Relaxed surfaces of GaCuAgCdS4 (I-4)

Miller indices refer to the conventional cell with roughly a = 5.5 Å, c = 11.6 Å. A slab's termination, or an adsorbate's site, needn't be the most stable one. Unless it was free, the lattice is the bulk crystal's, which may come from another functional.

A (102) slab (5 Ag, 5 Cd, 5 Cu, 5 Ga and 20 S atoms), relaxed in RPBE with the first 22 atoms held:
40
Lattice="5.574 0 0 0 16.1646 0 0 0 22.7417" pbc="T T F"
S 1.578 11.968 5.658
S 1.77 3.909 5.989
S 1.26 0.062 6.13
S 1.284 8.312 6.089
Ag 2.385 6.169 6.433
Cd 2.542 14.107 6.513
Cu 2.452 1.931 6.594
Ga 2.476 10.134 6.581
Ag 0.237 12.166 7.879
S 4.228 1.928 8.011
Cd 0.136 4.08 7.965
S 4.242 10.065 7.991
Ga 0.014 0.021 8.086
Cu 0.039 8.056 8.059
S 4.18 6.223 8.187
S 4.29 14.249 8.289
S 1.383 8.039 10.007
S 1.404 16.141 9.986
Ag 2.787 2.119 10.122
Ga 2.787 6.16 10.122
Cd 2.787 10.201 10.122
Cu 2.787 14.243 10.122
S 1.36 12.35 10.221
S 1.405 4.291 10.255
S 4.267 6.179 11.94
S 4.165 14.164 12.034
Ga 5.569 12.277 12.147
Cd 0.051 0.112 12.226
S 4.248 2.365 12.241
Cu 0.048 4.3 12.194
S 4.234 10.323 12.268
Ag 0.25 8.239 12.42
Ga 2.464 2.332 13.61
Cd 2.5 6.266 13.739
Cu 2.435 10.369 13.669
Ag 2.427 14.433 13.828
S 1.341 12.248 14.022
S 1.276 4.139 14.223
S 1.479 0.473 14.373
S 1.68 8.459 14.469

A (102) slab with CO2H added as an adsorbate (10 Ag, 1 C, 10 Cd, 10 Cu, 10 Ga, 1 H, 2 O and 40 S atoms), relaxed in RPBE with the first 44 atoms held:
84
Lattice="11.148 0 0 0 16.1646 0 0 0 22.7417" pbc="T T F"
S 1.578 11.968 5.658
S 7.152 11.968 5.658
S 1.77 3.909 5.989
S 7.344 3.909 5.989
S 1.26 0.062 6.13
S 6.834 0.062 6.13
S 1.284 8.312 6.089
S 6.858 8.312 6.089
Ag 2.385 6.169 6.433
Ag 7.959 6.169 6.433
Cd 2.542 14.107 6.513
Cd 8.116 14.107 6.513
Cu 2.452 1.931 6.594
Cu 8.026 1.931 6.594
Ga 2.476 10.134 6.581
Ga 8.05 10.134 6.581
Ag 0.237 12.166 7.879
Ag 5.811 12.166 7.879
S 4.228 1.928 8.011
S 9.802 1.928 8.011
Cd 0.136 4.08 7.965
Cd 5.71 4.08 7.965
S 4.242 10.065 7.991
S 9.816 10.065 7.991
Ga 0.014 0.021 8.086
Ga 5.588 0.021 8.086
Cu 0.039 8.056 8.059
Cu 5.613 8.056 8.059
S 4.18 6.223 8.187
S 9.754 6.223 8.187
S 4.29 14.249 8.289
S 9.864 14.249 8.289
S 1.383 8.039 10.007
S 6.957 8.039 10.007
S 1.404 16.141 9.986
S 6.978 16.141 9.986
Ag 2.787 2.119 10.122
Ag 8.361 2.119 10.122
Ga 2.787 6.16 10.122
Ga 8.361 6.16 10.122
Cd 2.787 10.201 10.122
Cd 8.361 10.201 10.122
Cu 2.787 14.243 10.122
Cu 8.361 14.243 10.122
S 6.964 4.291 10.248
S 1.358 12.342 10.239
S 6.944 12.359 10.219
S 1.398 4.295 10.258
Ag 10.844 8.294 11.791
S 9.752 6.071 12.007
S 4.248 6.224 11.955
S 4.144 14.177 12.038
S 9.754 14.167 12.037
Ga 5.572 12.305 12.135
Cd 0.052 0.114 12.226
Cd 5.605 0.121 12.217
S 4.224 2.38 12.246
Cu 0.065 4.267 12.185
Cu 5.6 4.314 12.184
Ga 0.027 12.303 12.182
S 9.807 2.345 12.251
S 4.254 10.351 12.251
S 9.753 10.396 12.339
Ag 5.851 8.281 12.425
Ga 2.447 2.329 13.627
Ga 8.016 2.318 13.61
Cu 7.938 10.408 13.727
Cd 7.963 6.241 13.803
Cu 2.601 10.439 13.794
Ag 8.016 14.444 13.816
Cd 2.679 6.126 13.908
Ag 2.394 14.383 13.851
S 1.298 12.209 14.104
S 6.857 12.294 14.051
S 1.237 4.13 14.248
S 6.787 4.097 14.237
S 1.489 0.453 14.373
S 7.027 0.464 14.372
S 7.257 8.471 14.502
S 2.051 8.49 14.95
O 3.918 6.882 15.955
C 3.39 7.991 16.041
H 3.24 9.661 16.948
O 3.781 8.852 17.006

A (102) slab with CO2H added as an adsorbate (10 Ag, 1 C, 10 Cd, 10 Cu, 10 Ga, 1 H, 2 O and 40 S atoms), relaxed in RPBE with the first 44 atoms held:
84
Lattice="11.148 0 0 0 16.1646 0 0 0 22.7417" pbc="T T F"
S 1.578 11.968 5.658
S 7.152 11.968 5.658
S 1.77 3.909 5.989
S 7.344 3.909 5.989
S 1.26 0.062 6.13
S 6.834 0.062 6.13
S 1.284 8.312 6.089
S 6.858 8.312 6.089
Ag 2.385 6.169 6.433
Ag 7.959 6.169 6.433
Cd 2.542 14.107 6.513
Cd 8.116 14.107 6.513
Cu 2.452 1.931 6.594
Cu 8.026 1.931 6.594
Ga 2.476 10.134 6.581
Ga 8.05 10.134 6.581
Ag 0.237 12.166 7.879
Ag 5.811 12.166 7.879
S 4.228 1.928 8.011
S 9.802 1.928 8.011
Cd 0.136 4.08 7.965
Cd 5.71 4.08 7.965
S 4.242 10.065 7.991
S 9.816 10.065 7.991
Ga 0.014 0.021 8.086
Ga 5.588 0.021 8.086
Cu 0.039 8.056 8.059
Cu 5.613 8.056 8.059
S 4.18 6.223 8.187
S 9.754 6.223 8.187
S 4.29 14.249 8.289
S 9.864 14.249 8.289
S 1.383 8.039 10.007
S 6.957 8.039 10.007
S 1.404 16.141 9.986
S 6.978 16.141 9.986
Ag 2.787 2.119 10.122
Ag 8.361 2.119 10.122
Ga 2.787 6.16 10.122
Ga 8.361 6.16 10.122
Cd 2.787 10.201 10.122
Cd 8.361 10.201 10.122
Cu 2.787 14.243 10.122
Cu 8.361 14.243 10.122
S 1.411 12.365 10.163
S 1.388 4.297 10.257
S 6.98 4.285 10.253
S 6.9 12.349 10.3
S 4.25 6.109 11.942
S 9.756 6.187 12.009
S 4.119 14.169 12.026
S 9.814 14.208 11.989
Ga 0.068 12.325 12.075
Cd 5.625 0.07 12.23
Cd 0.087 0.159 12.24
S 4.22 2.307 12.244
S 9.847 2.375 12.23
Cu 5.595 4.23 12.168
Cu 0.06 4.331 12.223
Ag 5.734 8.245 12.244
S 9.876 10.411 12.219
Ga 5.503 12.272 12.237
S 4.19 10.297 12.279
Ag 0.239 8.158 12.426
Cu 8.257 11.307 13.378
Ga 8.068 2.165 13.585
Ga 2.457 2.357 13.649
Cd 7.903 6.005 13.69
Cu 2.401 10.386 13.689
Ag 8.08 14.092 13.765
Ag 2.43 14.483 13.85
Cd 2.711 6.267 13.958
S 1.36 12.29 13.997
S 6.766 3.881 14.236
S 1.301 4.187 14.234
S 7.174 0.242 14.286
S 6.529 12.236 14.305
S 1.469 0.504 14.422
S 1.657 8.457 14.429
S 6.95 8.145 14.65
O 4.855 6.599 15.45
C 5.536 7.595 15.639
O 5.247 8.434 16.666
H 5.886 9.172 16.657

A (102) slab with CO2H added as an adsorbate (10 Ag, 1 C, 10 Cd, 10 Cu, 10 Ga, 1 H, 2 O and 40 S atoms), relaxed in RPBE with the first 44 atoms held:
84
Lattice="11.148 0 0 0 16.1646 0 0 0 22.7417" pbc="T T F"
S 1.578 11.968 5.658
S 7.152 11.968 5.658
S 1.77 3.909 5.989
S 7.344 3.909 5.989
S 1.26 0.062 6.13
S 6.834 0.062 6.13
S 1.284 8.312 6.089
S 6.858 8.312 6.089
Ag 2.385 6.169 6.433
Ag 7.959 6.169 6.433
Cd 2.542 14.107 6.513
Cd 8.116 14.107 6.513
Cu 2.452 1.931 6.594
Cu 8.026 1.931 6.594
Ga 2.476 10.134 6.581
Ga 8.05 10.134 6.581
Ag 0.237 12.166 7.879
Ag 5.811 12.166 7.879
S 4.228 1.928 8.011
S 9.802 1.928 8.011
Cd 0.136 4.08 7.965
Cd 5.71 4.08 7.965
S 4.242 10.065 7.991
S 9.816 10.065 7.991
Ga 0.014 0.021 8.086
Ga 5.588 0.021 8.086
Cu 0.039 8.056 8.059
Cu 5.613 8.056 8.059
S 4.18 6.223 8.187
S 9.754 6.223 8.187
S 4.29 14.249 8.289
S 9.864 14.249 8.289
S 1.383 8.039 10.007
S 6.957 8.039 10.007
S 1.404 16.141 9.986
S 6.978 16.141 9.986
Ag 2.787 2.119 10.122
Ag 8.361 2.119 10.122
Ga 2.787 6.16 10.122
Ga 8.361 6.16 10.122
Cd 2.787 10.201 10.122
Cd 8.361 10.201 10.122
Cu 2.787 14.243 10.122
Cu 8.361 14.243 10.122
S 6.964 12.365 10.195
S 1.398 4.293 10.264
S 6.964 4.295 10.26
S 1.342 12.343 10.262
S 9.805 6.134 11.978
S 4.22 6.199 11.982
S 4.163 14.162 12.04
S 9.729 14.157 12.035
Ga 5.607 12.317 12.114
Cd 0.047 0.093 12.224
Cd 5.606 0.112 12.217
S 9.803 2.34 12.246
Cu 0.034 4.268 12.192
Cu 5.604 4.305 12.204
Ag 0.097 8.268 12.203
S 4.307 10.364 12.195
Ga 11.13 12.268 12.201
S 4.225 2.368 12.255
S 9.761 10.329 12.294
Ag 5.821 8.238 12.435
Ga 2.445 2.272 13.626
Ga 8.019 2.328 13.617
Cu 2.565 10.553 13.577
Cd 2.439 6.099 13.748
Cu 7.965 10.373 13.704
Cd 8.048 6.254 13.792
Ag 8.01 14.449 13.833
Ag 2.428 14.334 13.87
S 6.911 12.273 14.02
S 6.819 4.127 14.235
S 1.185 12.207 14.167
S 1.2 4.046 14.276
S 1.803 8.514 14.316
S 1.475 0.403 14.369
S 7.029 0.472 14.374
S 7.229 8.455 14.492
H 0.506 10.386 15.568
C 0.576 8.455 15.71
O 0.144 9.655 16.127
O 0.221 7.406 16.189

A (102) slab with CO2H added as an adsorbate (10 Ag, 1 C, 10 Cd, 10 Cu, 10 Ga, 1 H, 2 O and 40 S atoms), relaxed in RPBE with the first 44 atoms held:
84
Lattice="11.148 0 0 0 16.1646 0 0 0 22.7417" pbc="T T F"
S 1.578 11.968 5.658
S 7.152 11.968 5.658
S 1.77 3.909 5.989
S 7.344 3.909 5.989
S 1.26 0.062 6.13
S 6.834 0.062 6.13
S 1.284 8.312 6.089
S 6.858 8.312 6.089
Ag 2.385 6.169 6.433
Ag 7.959 6.169 6.433
Cd 2.542 14.107 6.513
Cd 8.116 14.107 6.513
Cu 2.452 1.931 6.594
Cu 8.026 1.931 6.594
Ga 2.476 10.134 6.581
Ga 8.05 10.134 6.581
Ag 0.237 12.166 7.879
Ag 5.811 12.166 7.879
S 4.228 1.928 8.011
S 9.802 1.928 8.011
Cd 0.136 4.08 7.965
Cd 5.71 4.08 7.965
S 4.242 10.065 7.991
S 9.816 10.065 7.991
Ga 0.014 0.021 8.086
Ga 5.588 0.021 8.086
Cu 0.039 8.056 8.059
Cu 5.613 8.056 8.059
S 4.18 6.223 8.187
S 9.754 6.223 8.187
S 4.29 14.249 8.289
S 9.864 14.249 8.289
S 1.383 8.039 10.007
S 6.957 8.039 10.007
S 1.404 16.141 9.986
S 6.978 16.141 9.986
Ag 2.787 2.119 10.122
Ag 8.361 2.119 10.122
Ga 2.787 6.16 10.122
Ga 8.361 6.16 10.122
Cd 2.787 10.201 10.122
Cd 8.361 10.201 10.122
Cu 2.787 14.243 10.122
Cu 8.361 14.243 10.122
S 1.414 4.283 10.228
S 1.371 12.348 10.215
S 6.938 12.357 10.22
S 6.976 4.289 10.253
S 9.85 6.182 11.907
S 4.229 6.14 11.977
S 4.164 14.184 12.039
S 9.795 14.185 12.02
Cu 0.015 4.276 12.096
Ga 0.012 12.274 12.146
Ga 5.57 12.292 12.143
Cd 5.575 0.197 12.222
S 9.853 2.323 12.179
Cu 5.579 4.251 12.179
Cd 0.173 0.129 12.306
S 4.151 2.387 12.275
S 4.255 10.318 12.256
S 9.825 10.316 12.259
Ag 0.278 8.215 12.387
Ag 5.795 8.178 12.407
Ga 8.085 2.302 13.564
Cd 8.102 6.258 13.728
Cu 2.466 10.308 13.665
Cu 8.022 10.367 13.65
Ag 8.031 14.42 13.779
Ag 2.455 14.386 13.883
S 1.384 12.198 14.012
S 6.935 12.25 14.006
Ga 2.641 2.421 14.072
S 1.072 4.098 14.105
Cd 2.695 6.03 14.071
S 6.907 4.111 14.159
S 7.092 0.457 14.332
S 1.774 8.349 14.349
S 1.552 0.429 14.428
S 7.262 8.449 14.427
O 3.694 2.728 15.695
O 3.914 5.019 15.818
C 4.06 3.848 16.231
H 4.583 3.706 17.199

A (102) slab with CO2H added as an adsorbate (10 Ag, 1 C, 10 Cd, 10 Cu, 10 Ga, 1 H, 2 O and 40 S atoms), relaxed in RPBE with the first 44 atoms held:
84
Lattice="11.148 0 0 0 16.1646 0 0 0 22.7417" pbc="T T F"
S 1.68 8.456 5.769
S 7.254 8.456 5.769
S 1.485 0.471 5.867
S 7.059 0.471 5.867
S 1.281 4.14 6.021
S 6.855 4.14 6.021
S 1.342 12.246 6.207
S 6.916 12.246 6.207
Ag 2.432 14.428 6.407
Ag 8.006 14.428 6.407
Cd 2.51 6.266 6.498
Cd 8.084 6.266 6.498
Ga 2.467 2.331 6.63
Ga 8.041 2.331 6.63
Cu 2.44 10.368 6.566
Cu 8.014 10.368 6.566
Ag 0.252 8.245 7.821
Ag 5.826 8.245 7.821
Cd 0.055 0.111 8.013
Cd 5.629 0.111 8.013
S 4.251 2.362 7.999
S 9.825 2.362 7.999
S 4.237 10.326 7.974
S 9.811 10.326 7.974
Cu 0.048 4.297 8.051
Cu 5.622 4.297 8.051
Ga 0.001 12.279 8.085
Ga 5.575 12.279 8.085
S 4.169 14.165 8.204
S 9.743 14.165 8.204
S 4.271 6.178 8.303
S 9.845 6.178 8.303
S 1.408 4.265 9.986
S 6.982 4.265 9.986
S 1.379 12.361 10.001
S 6.953 12.361 10.001
Ag 2.787 2.119 10.119
Ag 8.361 2.119 10.119
Ga 2.787 6.16 10.119
Ga 8.361 6.16 10.119
Cd 2.787 10.201 10.119
Cd 8.361 10.201 10.119
Cu 2.787 14.243 10.119
Cu 8.361 14.243 10.119
S 1.365 8.028 10.178
S 6.942 8.025 10.21
S 1.403 16.147 10.23
S 6.97 16.143 10.238
S 9.871 14.257 11.927
S 9.765 6.216 12.025
S 4.276 14.245 11.96
Ga 0.028 0.026 12.144
Ga 5.586 0.009 12.149
S 4.168 6.245 12.06
Cu 0.01 8.093 12.081
S 4.236 1.93 12.225
S 9.816 1.936 12.223
Cu 5.593 8.117 12.161
S 4.222 10.034 12.249
S 9.854 10.089 12.209
Cd 0.176 4.078 12.298
Cd 5.71 4.09 12.277
Ag 5.76 12.118 12.345
Ag 0.271 12.198 12.364
Cu 2.471 1.93 13.648
Cu 8.039 1.909 13.632
Ga 8.092 10.126 13.63
Cd 8.126 14.085 13.707
Ag 7.995 6.123 13.786
Cd 2.531 14.048 13.766
Ag 2.469 6.185 13.899
S 1.254 8.285 13.952
S 6.846 0.042 14.093
S 1.283 0.058 14.087
S 6.937 8.277 14.084
Ga 2.77 10.016 14.097
S 7.353 3.886 14.243
S 1.806 3.915 14.268
S 1.54 11.918 14.53
S 7.168 11.944 14.544
O 3.834 9.805 15.687
O 3.837 7.516 15.898
C 4.123 8.658 16.262
H 4.704 8.817 17.197

A (102) slab (10 Ag, 10 Cd, 10 Cu, 10 Ga and 40 S atoms), relaxed in RPBE with the first 44 atoms held:
80
Lattice="11.148 0 0 0 16.1646 0 0 0 22.7417" pbc="T T F"
S 1.578 11.968 5.658
S 7.152 11.968 5.658
S 1.77 3.909 5.989
S 7.344 3.909 5.989
S 1.26 0.062 6.13
S 6.834 0.062 6.13
S 1.284 8.312 6.089
S 6.858 8.312 6.089
Ag 2.385 6.169 6.433
Ag 7.959 6.169 6.433
Cd 2.542 14.107 6.513
Cd 8.116 14.107 6.513
Cu 2.452 1.931 6.594
Cu 8.026 1.931 6.594
Ga 2.476 10.134 6.581
Ga 8.05 10.134 6.581
Ag 0.237 12.166 7.879
Ag 5.811 12.166 7.879
S 4.228 1.928 8.011
S 9.802 1.928 8.011
Cd 0.136 4.08 7.965
Cd 5.71 4.08 7.965
S 4.242 10.065 7.991
S 9.816 10.065 7.991
Ga 0.014 0.021 8.086
Ga 5.588 0.021 8.086
Cu 0.039 8.056 8.059
Cu 5.613 8.056 8.059
S 4.18 6.223 8.187
S 9.754 6.223 8.187
S 4.29 14.249 8.289
S 9.864 14.249 8.289
S 1.383 8.039 10.007
S 6.957 8.039 10.007
S 1.404 16.141 9.986
S 6.978 16.141 9.986
Ag 2.787 2.119 10.122
Ag 8.361 2.119 10.122
Ga 2.787 6.16 10.122
Ga 8.361 6.16 10.122
Cd 2.787 10.201 10.122
Cd 8.361 10.201 10.122
Cu 2.787 14.243 10.122
Cu 8.361 14.243 10.122
S 1.36 12.351 10.221
S 6.934 12.351 10.221
S 1.406 4.291 10.255
S 6.978 4.291 10.255
S 4.267 6.183 11.941
S 9.84 6.179 11.942
S 4.165 14.166 12.032
S 9.739 14.165 12.034
Ga 5.569 12.278 12.146
Ga 11.143 12.277 12.146
Cd 0.047 0.116 12.222
Cd 5.623 0.117 12.223
S 4.25 2.372 12.24
S 9.82 2.367 12.241
Cu 0.048 4.3 12.192
Cu 5.622 4.306 12.196
S 4.232 10.325 12.268
S 9.806 10.324 12.269
Ag 0.246 8.238 12.417
Ag 5.823 8.243 12.418
Ga 2.466 2.335 13.608
Ga 8.038 2.335 13.612
Cd 2.495 6.26 13.734
Cd 8.073 6.268 13.74
Cu 2.434 10.371 13.67
Cu 8.008 10.373 13.671
Ag 2.428 14.429 13.826
Ag 8.001 14.431 13.826
S 1.338 12.248 14.024
S 6.91 12.25 14.024
S 1.273 4.137 14.226
S 6.849 4.141 14.226
S 1.483 0.473 14.366
S 7.054 0.474 14.37
S 1.681 8.457 14.463
S 7.252 8.461 14.468
